Relaxed structures from a DFT study of Te on Si's site at the coherent twin boundary on (111) in SiC (F-43m)

They can include metastable forms and reference structures, such as a clean host or a free molecule. Learned potentials proposed many of the starting structures, and made any amorphous part.

A guest at one site (C168Si167Te), relaxed in r2SCAN:
336
Lattice="9.2414 -5.3355 0 0 10.671 0 0 0 35.2273" pbc="T T T"
C 7.68 -2.662 1.855
C 3.077 -0.004 1.873
C 6.155 0 1.871
C 9.236 -0.007 1.871
C 1.536 2.666 1.873
C 4.634 2.675 1.86
C 7.701 2.665 1.871
C 3.078 5.329 1.871
C 6.159 5.336 1.871
C 9.234 5.331 1.869
C 1.536 7.981 1.855
C 4.612 8.002 1.871
Si 9.214 -3.549 2.427
Si 3.101 1.79 2.432
Si 1.534 9.753 2.427
Si 4.622 -0.894 2.493
Si 7.693 -0.886 2.49
Si 6.167 1.776 2.492
Si 9.235 1.769 2.49
Si 1.538 4.449 2.493
Si 7.693 4.441 2.491
Si 4.622 4.452 2.492
Si 3.08 7.105 2.49
Si 6.15 7.113 2.49
C 9.097 -3.484 4.332
C 3.23 1.864 4.342
C 1.532 9.619 4.332
C 4.618 -0.887 4.391
C 7.686 -0.88 4.386
C 6.183 1.785 4.387
C 9.239 1.757 4.387
C 1.541 4.442 4.391
C 7.701 4.446 4.389
C 4.637 4.461 4.387
C 3.081 7.096 4.386
C 6.142 7.122 4.387
Si 6.162 -1.779 5.02
Si 9.222 -1.715 5.027
Te 1.546 0.892 4.998
Si 4.694 0.876 5.03
Si 7.705 0.888 5.017
Si 9.194 3.505 5.026
Si 3.106 3.626 5.03
Si 6.162 3.557 5.02
Si 1.541 6.225 5.02
Si 4.622 6.228 5.017
Si 7.632 6.209 5.026
Si 3.126 8.843 5.027
C 7.707 -4.442 6.91
C 3.087 -1.776 6.911
C 6.168 -1.775 6.911
C 4.632 0.894 6.914
C 7.709 0.892 6.909
C 0.006 3.56 6.911
C 3.091 3.564 6.914
C 6.168 3.56 6.911
C 1.547 6.229 6.911
C 4.628 6.229 6.909
C 0.007 8.895 6.91
C 1.553 0.896 7.064
Si 4.635 -2.669 7.547
Si 7.705 -2.662 7.547
Si 6.179 0.001 7.549
Si 4.634 2.675 7.549
Si 7.703 2.666 7.546
Si 0.007 5.347 7.547
Si 3.091 5.349 7.549
Si 6.161 5.337 7.546
Si 1.548 8.003 7.547
Si 3.136 -0.021 7.585
Si 1.55 2.726 7.585
Si 9.206 5.314 7.583
C 4.633 -2.662 9.44
C 7.714 -2.662 9.44
C 6.174 0.006 9.441
C 4.632 2.674 9.441
C 7.713 2.673 9.439
C 0.012 5.343 9.44
C 3.093 5.343 9.441
C 6.172 5.342 9.439
C 1.552 8.01 9.44
C 0.007 0.004 9.456
C 3.1 0.002 9.458
C 1.553 2.683 9.458
Si 7.706 -4.438 10.076
Si 3.094 -1.78 10.077
Si 6.172 -1.773 10.069
Si 1.553 0.896 10.077
Si 4.64 0.898 10.077
Si 7.713 0.895 10.069
Si 0.006 3.568 10.077
Si 3.098 3.568 10.077
Si 6.173 3.563 10.069
Si 1.551 6.23 10.069
Si 4.632 6.231 10.069
Si 0.01 8.891 10.076
C 7.708 -4.441 11.957
C 3.089 -1.776 11.958
C 6.169 -1.774 11.954
C 1.549 0.894 11.957
C 4.631 0.894 11.958
C 7.71 0.894 11.954
C 0.007 3.562 11.958
C 3.091 3.562 11.958
C 6.17 3.562 11.954
C 1.549 6.229 11.954
C 4.63 6.229 11.954
C 0.009 8.895 11.957
Si 6.168 -3.552 12.586
Si 1.549 -0.887 12.587
Si 4.63 -0.885 12.586
Si 7.708 -0.884 12.586
Si 0.007 1.783 12.587
Si 3.09 1.784 12.587
Si 6.171 1.784 12.586
Si 1.549 4.451 12.586
Si 4.631 4.451 12.586
Si 7.709 4.45 12.585
Si 0.008 7.117 12.586
Si 3.089 7.116 12.586
C 6.167 -3.553 14.469
C 1.547 -0.886 14.469
C 4.627 -0.886 14.469
C 7.707 -0.886 14.469
C 0.007 1.782 14.469
C 3.087 1.782 14.47
C 6.168 1.782 14.469
C 1.547 4.45 14.469
C 4.628 4.45 14.469
C 7.708 4.45 14.469
C 0.007 7.117 14.469
C 3.087 7.117 14.469
Si 4.627 -2.665 15.099
Si 7.707 -2.664 15.098
Si 0.006 0.003 15.098
Si 3.087 0.003 15.099
Si 6.167 0.003 15.099
Si 1.547 2.671 15.099
Si 4.627 2.671 15.098
Si 7.708 2.671 15.099
Si 0.006 5.338 15.099
Si 3.087 5.338 15.099
Si 6.167 5.339 15.099
Si 1.547 8.006 15.098
C 4.625 -2.666 16.982
C 7.705 -2.666 16.982
C 0.004 0.002 16.982
C 3.085 0.002 16.982
C 6.165 0.002 16.982
C 1.545 2.67 16.982
C 4.625 2.67 16.982
C 7.706 2.67 16.982
C 0.004 5.337 16.982
C 3.085 5.337 16.982
C 6.165 5.337 16.982
C 1.545 8.005 16.982
Si 7.705 -4.445 17.611
Si 3.084 -1.777 17.611
Si 6.165 -1.777 17.611
Si 1.544 0.891 17.611
Si 4.625 0.891 17.611
Si 7.705 0.891 17.611
Si 0.004 3.559 17.611
Si 3.084 3.559 17.611
Si 6.165 3.559 17.611
Si 1.544 6.226 17.611
Si 4.625 6.226 17.611
Si 0.004 8.894 17.611
C 7.703 -4.446 19.495
C 3.083 -1.778 19.495
C 6.163 -1.778 19.495
C 1.542 0.89 19.495
C 4.623 0.89 19.495
C 7.703 0.89 19.495
C 0.002 3.558 19.495
C 3.083 3.558 19.495
C 6.163 3.558 19.495
C 1.542 6.225 19.495
C 4.623 6.225 19.495
C 0.002 8.893 19.495
Si 6.163 -3.557 20.124
Si 1.542 -0.889 20.124
Si 4.622 -0.889 20.124
Si 7.703 -0.889 20.124
Si 0.002 1.779 20.124
Si 3.082 1.779 20.124
Si 6.163 1.779 20.124
Si 1.542 4.447 20.124
Si 4.622 4.447 20.124
Si 7.703 4.447 20.124
Si 0.002 7.114 20.124
Si 3.082 7.114 20.124
C 6.161 -3.558 22.008
C 1.54 -0.89 22.008
C 4.621 -0.89 22.008
C 7.701 -0.89 22.008
C 0 1.778 22.008
C 3.08 1.778 22.008
C 6.161 1.778 22.008
C 1.54 4.446 22.008
C 4.621 4.446 22.008
C 7.701 4.446 22.008
C 0 7.113 22.008
C 3.08 7.113 22.008
Si 4.62 -2.669 22.636
Si 7.701 -2.669 22.636
Si 0 -0.001 22.636
Si 3.08 -0.001 22.636
Si 6.161 -0.001 22.636
Si 1.54 2.667 22.636
Si 4.62 2.667 22.636
Si 7.701 2.667 22.636
Si 0 5.335 22.636
Si 3.08 5.335 22.636
Si 6.161 5.335 22.636
Si 1.54 8.002 22.636
C 7.699 -2.67 24.52
C 3.078 -0.002 24.52
C 6.159 -0.002 24.52
C 9.239 -0.002 24.52
C 1.538 2.666 24.52
C 4.619 2.666 24.52
C 7.699 2.666 24.52
C 3.078 5.334 24.52
C 6.159 5.334 24.52
C 9.239 5.334 24.52
C 1.538 8.001 24.52
C 4.619 8.001 24.52
Si 6.158 -1.781 25.153
Si 9.239 -1.781 25.153
Si 1.538 0.887 25.153
Si 4.618 0.887 25.153
Si 7.699 0.887 25.153
Si 3.078 3.555 25.153
Si 6.158 3.555 25.153
Si 9.239 3.555 25.153
Si 1.538 6.223 25.153
Si 4.618 6.223 25.153
Si 7.699 6.223 25.153
Si 3.078 8.89 25.153
C 6.157 -1.782 27.043
C 9.237 -1.782 27.043
C 1.536 0.886 27.042
C 4.617 0.886 27.043
C 7.697 0.886 27.043
C 3.076 3.554 27.043
C 6.157 3.554 27.043
C 9.237 3.554 27.043
C 1.536 6.222 27.043
C 4.616 6.222 27.043
C 7.697 6.222 27.043
C 3.076 8.889 27.043
Si 7.697 -2.671 27.67
Si 3.076 -0.003 27.669
Si 6.156 -0.003 27.67
Si 9.237 -0.003 27.67
Si 1.536 2.664 27.669
Si 4.616 2.665 27.67
Si 7.697 2.664 27.67
Si 3.076 5.332 27.67
Si 6.156 5.332 27.67
Si 9.237 5.332 27.669
Si 1.536 8 27.67
Si 4.616 8 27.67
C 7.695 -2.672 29.554
C 3.074 -0.004 29.553
C 6.155 -0.004 29.554
C 9.235 -0.004 29.554
C 1.534 2.663 29.553
C 4.615 2.664 29.554
C 7.695 2.664 29.554
C 3.075 5.331 29.554
C 6.155 5.331 29.554
C 9.235 5.331 29.553
C 1.534 7.999 29.554
C 4.614 7.999 29.554
Si 9.235 -3.561 30.182
Si 4.614 -0.893 30.181
Si 7.695 -0.893 30.182
Si 3.074 1.774 30.182
Si 6.155 1.774 30.183
Si 9.235 1.774 30.182
Si 1.534 4.441 30.181
Si 4.615 4.442 30.183
Si 7.695 4.442 30.181
Si 3.074 7.11 30.182
Si 6.154 7.11 30.182
Si 1.534 9.778 30.182
C 9.234 -3.562 32.067
C 4.613 -0.893 32.066
C 7.694 -0.894 32.068
C 3.074 1.774 32.068
C 6.154 1.774 32.068
C 9.234 1.773 32.067
C 1.534 4.44 32.066
C 4.614 4.442 32.068
C 7.695 4.442 32.066
C 3.073 7.109 32.068
C 6.153 7.11 32.067
C 1.533 9.777 32.067
Si 6.152 -1.782 32.692
Si 9.234 -1.783 32.692
Si 1.533 0.885 32.692
Si 4.614 0.885 32.693
Si 7.694 0.884 32.695
Si 3.074 3.552 32.693
Si 6.156 3.553 32.693
Si 9.234 3.552 32.692
Si 1.533 6.218 32.692
Si 4.614 6.22 32.695
Si 7.694 6.221 32.692
Si 3.073 8.888 32.692
C 6.149 -1.78 34.578
C 9.234 -1.783 34.581
C 1.534 0.885 34.582
C 4.615 0.887 34.582
C 7.695 0.884 34.584
C 3.076 3.552 34.582
C 6.159 3.555 34.579
C 9.236 3.551 34.58
C 1.534 6.214 34.578
C 4.614 6.221 34.584
C 7.693 6.222 34.58
C 3.073 8.887 34.581
Si 7.687 -2.667 35.193
Si 3.076 -0.005 35.198
Si 6.154 -0.003 35.206
Si 9.235 -0.006 35.206
Si 1.534 2.666 35.198
Si 4.622 2.668 35.196
Si 7.697 2.663 35.206
Si 3.075 5.33 35.206
Si 6.155 5.333 35.206
Si 9.232 5.33 35.195
Si 1.534 7.99 35.193
Si 4.613 8 35.206

A guest at one site (C168Si167Te), relaxed in r2SCAN:
336
Lattice="9.2414 -5.3355 0 0 10.671 0 0 0 35.2273" pbc="T T T"
C 9.237 -5.332 1.872
C 4.615 -2.664 1.871
C 7.697 -2.664 1.872
C 3.076 0.003 1.873
C 6.156 0.003 1.873
C 9.236 0.002 1.872
C 1.535 2.671 1.872
C 4.616 2.671 1.873
C 7.696 2.671 1.871
C 3.075 5.338 1.872
C 6.156 5.339 1.872
C 1.535 8.006 1.872
Si 6.155 -3.553 2.496
Si 9.236 -3.554 2.498
Si 1.535 -0.886 2.498
Si 4.616 -0.886 2.498
Si 7.696 -0.886 2.499
Si 3.075 1.782 2.498
Si 6.156 1.782 2.498
Si 9.235 1.781 2.496
Si 1.535 4.449 2.498
Si 4.616 4.45 2.498
Si 7.696 4.45 2.497
Si 3.075 7.117 2.497
C 6.153 -3.55 4.38
C 9.234 -3.552 4.385
C 1.533 -0.886 4.385
C 4.614 -0.886 4.385
C 7.694 -0.885 4.386
C 3.073 1.783 4.385
C 6.154 1.783 4.385
C 9.232 1.782 4.38
C 1.533 4.451 4.385
C 4.614 4.451 4.385
C 7.694 4.451 4.383
C 3.073 7.118 4.383
Si 7.691 -4.44 5.006
Si 3.073 -1.775 5.01
Si 6.154 -1.774 5.011
Si 9.234 -1.774 5.012
Si 1.532 0.893 5.01
Si 4.615 0.893 5.008
Si 7.694 0.893 5.011
Si 3.073 3.562 5.01
Si 6.155 3.562 5.01
Si 9.233 3.559 5.007
Si 1.53 6.231 5.006
Si 4.615 6.232 5.007
C 6.153 -1.772 6.899
C 9.233 -1.773 6.899
C 1.529 0.892 6.897
C 4.614 0.894 6.894
C 7.692 0.893 6.899
C 3.073 3.566 6.898
C 6.154 3.563 6.896
C 9.23 3.558 6.891
C 1.526 6.235 6.888
C 4.615 6.235 6.891
C 7.685 6.233 6.888
C 3.072 8.896 6.896
Si 4.614 -2.66 7.531
Si 7.691 -2.664 7.531
Si 3.075 0.002 7.521
Si 6.153 0.005 7.531
Si 9.233 0.007 7.531
Si 1.531 2.673 7.525
Si 4.617 2.672 7.521
Si 7.692 2.67 7.531
Si 6.149 5.342 7.528
Si 9.217 5.335 7.511
Si 3.069 5.358 7.511
Si 1.529 8.011 7.528
C 4.615 -2.657 9.424
C 7.692 -2.664 9.425
C 3.075 0 9.414
C 6.15 0.006 9.427
C 9.234 0.007 9.425
C 1.538 2.669 9.426
C 4.618 2.673 9.414
C 7.69 2.668 9.424
C 6.146 5.341 9.423
C 9.201 5.328 9.39
C 3.067 5.375 9.39
C 1.528 8.014 9.423
Si 9.232 -1.773 10.05
Si 1.507 0.856 9.975
Si 4.608 0.897 10.042
Si 3.093 3.603 9.975
Si 6.155 -1.771 10.057
Si 7.692 0.891 10.057
Si 6.154 3.564 10.053
Si 9.226 3.558 10.051
Si 1.528 6.239 10.052
Si 4.612 6.239 10.051
Si 7.683 6.229 10.052
Si 3.071 8.896 10.053
C 1.369 0.715 11.816
C 3.146 3.793 11.816
C 6.161 -1.767 11.947
C 9.239 -1.777 11.931
C 4.64 0.878 11.939
C 7.692 0.884 11.946
C 9.211 3.529 11.943
C 6.165 3.56 11.942
C 1.527 6.245 11.943
C 7.677 6.227 11.943
C 4.63 6.265 11.943
C 3.08 8.887 11.942
Si 9.214 -3.553 12.58
Si 6.159 -3.538 12.579
Si 4.615 -0.902 12.588
Si 7.699 -0.888 12.574
Si 6.17 1.789 12.588
Si 9.224 1.77 12.579
Si 7.7 4.446 12.58
Si 1.523 4.468 12.58
Si 4.68 4.509 12.567
Si 3.08 7.115 12.579
Si 1.516 9.7 12.566
Te 2.823 1.928 12.687
C 6.172 -3.563 14.467
C 1.556 -0.895 14.464
C 4.636 -0.905 14.474
C 7.716 -0.898 14.466
C 0.009 1.759 14.472
C 6.183 1.773 14.474
C 1.562 4.448 14.472
C 4.633 4.436 14.464
C 7.712 4.439 14.466
C 0.01 7.107 14.467
C 3.092 7.108 14.466
C 3.164 1.73 14.739
Si 7.712 -2.678 15.103
Si 6.173 -0.007 15.102
Si 1.535 2.671 15.119
Si 7.721 2.664 15.099
Si 0.015 5.332 15.103
Si 3.092 5.334 15.104
Si 6.18 5.333 15.101
Si 1.551 7.988 15.101
Si 4.635 7.988 15.099
Si 0.008 10.661 15.104
Si 3.113 -0.066 15.167
Si 4.694 2.673 15.167
C 7.713 -2.671 16.989
C 0.014 -0.008 16.989
C 3.087 -0.031 17.032
C 6.17 -0.005 16.988
C 1.543 2.666 17.01
C 4.65 2.678 17.032
C 7.715 2.664 16.99
C 0.009 5.327 16.989
C 3.094 5.328 16.99
C 6.176 5.331 16.989
C 1.551 7.992 16.988
C 4.631 7.993 16.99
Si 7.716 -4.45 17.615
Si 6.171 -1.785 17.618
Si 1.548 0.88 17.63
Si 4.633 0.882 17.627
Si 7.712 0.883 17.618
Si 0.006 3.553 17.628
Si 3.092 3.555 17.63
Si 6.185 3.561 17.64
Si 1.551 6.214 17.615
Si 4.634 6.215 17.62
Si 0.015 8.886 17.619
Si 3.089 8.869 17.64
C 7.713 -4.451 19.504
C 6.17 -1.784 19.505
C 1.55 0.883 19.513
C 4.632 0.882 19.512
C 7.711 0.884 19.505
C 0.007 3.553 19.512
C 3.091 3.552 19.513
C 6.18 3.555 19.519
C 1.55 6.217 19.504
C 4.632 6.217 19.506
C 0.012 8.886 19.506
C 3.091 8.877 19.519
Si 6.171 -3.563 20.132
Si 4.631 -0.898 20.137
Si 7.709 -0.894 20.134
Si 0.01 1.774 20.136
Si 3.09 1.773 20.137
Si 6.173 1.774 20.137
Si 1.549 4.44 20.136
Si 4.633 4.44 20.136
Si 7.717 4.443 20.139
Si 0.01 7.108 20.132
Si 3.091 7.102 20.139
Si 1.551 9.774 20.136
C 6.17 -3.562 22.019
C 1.549 -0.895 22.023
C 4.629 -0.895 22.022
C 7.708 -0.893 22.021
C 0.008 1.774 22.022
C 3.089 1.773 22.022
C 6.17 1.774 22.022
C 1.548 4.441 22.022
C 4.63 4.441 22.023
C 7.713 4.443 22.024
C 0.009 7.109 22.019
C 3.089 7.105 22.024
Si 7.709 -2.672 22.646
Si 0.01 -0.004 22.649
Si 3.089 -0.005 22.647
Si 6.169 -0.005 22.648
Si 1.548 2.663 22.647
Si 4.629 2.663 22.647
Si 7.71 2.664 22.646
Si 0.008 5.331 22.646
Si 3.089 5.329 22.649
Si 6.17 5.331 22.647
Si 1.549 7.997 22.647
Si 4.629 7.997 22.646
C 4.627 -2.672 24.532
C 7.707 -2.671 24.532
C 0.007 -0.003 24.534
C 3.087 -0.004 24.533
C 6.167 -0.004 24.533
C 1.547 2.664 24.533
C 4.627 2.664 24.533
C 7.708 2.664 24.532
C 0.006 5.332 24.532
C 3.087 5.331 24.534
C 6.168 5.332 24.532
C 1.547 7.999 24.532
Si 7.707 -4.45 25.163
Si 3.087 -1.782 25.163
Si 6.167 -1.782 25.163
Si 1.547 0.886 25.163
Si 4.627 0.886 25.163
Si 7.707 0.886 25.163
Si 0.006 3.554 25.162
Si 3.087 3.553 25.163
Si 6.167 3.554 25.163
Si 1.546 6.221 25.163
Si 4.627 6.221 25.163
Si 0.006 8.889 25.163
C 7.705 -4.449 27.054
C 3.085 -1.781 27.054
C 6.165 -1.781 27.054
C 1.545 0.887 27.055
C 4.625 0.887 27.054
C 7.705 0.887 27.054
C 0.004 3.555 27.054
C 3.085 3.554 27.055
C 6.165 3.555 27.054
C 1.544 6.222 27.054
C 4.625 6.222 27.054
C 0.004 8.89 27.054
Si 4.624 -2.67 27.678
Si 7.705 -2.67 27.678
Si 0.004 -0.002 27.678
Si 3.084 -0.002 27.678
Si 6.165 -0.002 27.678
Si 1.544 2.666 27.678
Si 4.625 2.666 27.678
Si 7.705 2.666 27.678
Si 0.004 5.333 27.678
Si 3.084 5.333 27.678
Si 6.165 5.333 27.678
Si 1.544 8.001 27.678
C 4.622 -2.669 29.564
C 7.703 -2.669 29.564
C 0.002 -0.001 29.564
C 3.082 -0.001 29.564
C 6.163 -0.001 29.564
C 1.542 2.667 29.564
C 4.623 2.667 29.564
C 7.703 2.667 29.564
C 0.002 5.334 29.564
C 3.082 5.334 29.564
C 6.163 5.334 29.564
C 1.542 8.002 29.564
Si 6.162 -3.558 30.189
Si 1.542 -0.89 30.189
Si 4.622 -0.89 30.19
Si 7.703 -0.89 30.189
Si 0.001 1.778 30.19
Si 3.082 1.778 30.19
Si 6.162 1.778 30.19
Si 1.542 4.445 30.19
Si 4.622 4.445 30.189
Si 7.703 4.445 30.189
Si 0.001 7.113 30.189
Si 3.082 7.113 30.189
C 6.16 -3.557 32.076
C 1.54 -0.889 32.076
C 4.62 -0.889 32.076
C 7.701 -0.889 32.076
C 0 1.779 32.076
C 3.08 1.779 32.076
C 6.16 1.779 32.076
C 1.54 4.447 32.076
C 4.62 4.447 32.076
C 7.701 4.447 32.076
C 0 7.114 32.076
C 3.08 7.114 32.076
Si 7.7 -4.446 32.701
Si 3.08 -1.778 32.701
Si 6.16 -1.778 32.701
Si 1.539 0.89 32.701
Si 4.62 0.89 32.701
Si 7.7 0.89 32.701
Si -0.001 3.558 32.701
Si 3.08 3.558 32.701
Si 6.16 3.558 32.701
Si 1.539 6.225 32.701
Si 4.62 6.225 32.701
Si -0.001 8.893 32.701
C 7.698 -4.445 34.588
C 3.078 -1.777 34.587
C 6.158 -1.777 34.587
C 9.239 -1.777 34.587
C 1.538 0.891 34.588
C 4.618 0.891 34.588
C 7.698 0.891 34.587
C 3.078 3.559 34.588
C 6.158 3.559 34.587
C 9.239 3.559 34.587
C 1.537 6.226 34.588
C 4.618 6.227 34.587
Si 9.238 -5.334 35.213
Si 4.617 -2.666 35.212
Si 7.698 -2.666 35.213
Si 3.077 0.002 35.213
Si 6.158 0.002 35.213
Si 9.238 0.002 35.213
Si 1.537 2.67 35.213
Si 4.618 2.67 35.213
Si 7.698 2.67 35.212
Si 3.077 5.337 35.213
Si 6.158 5.338 35.213
Si 1.537 8.005 35.213
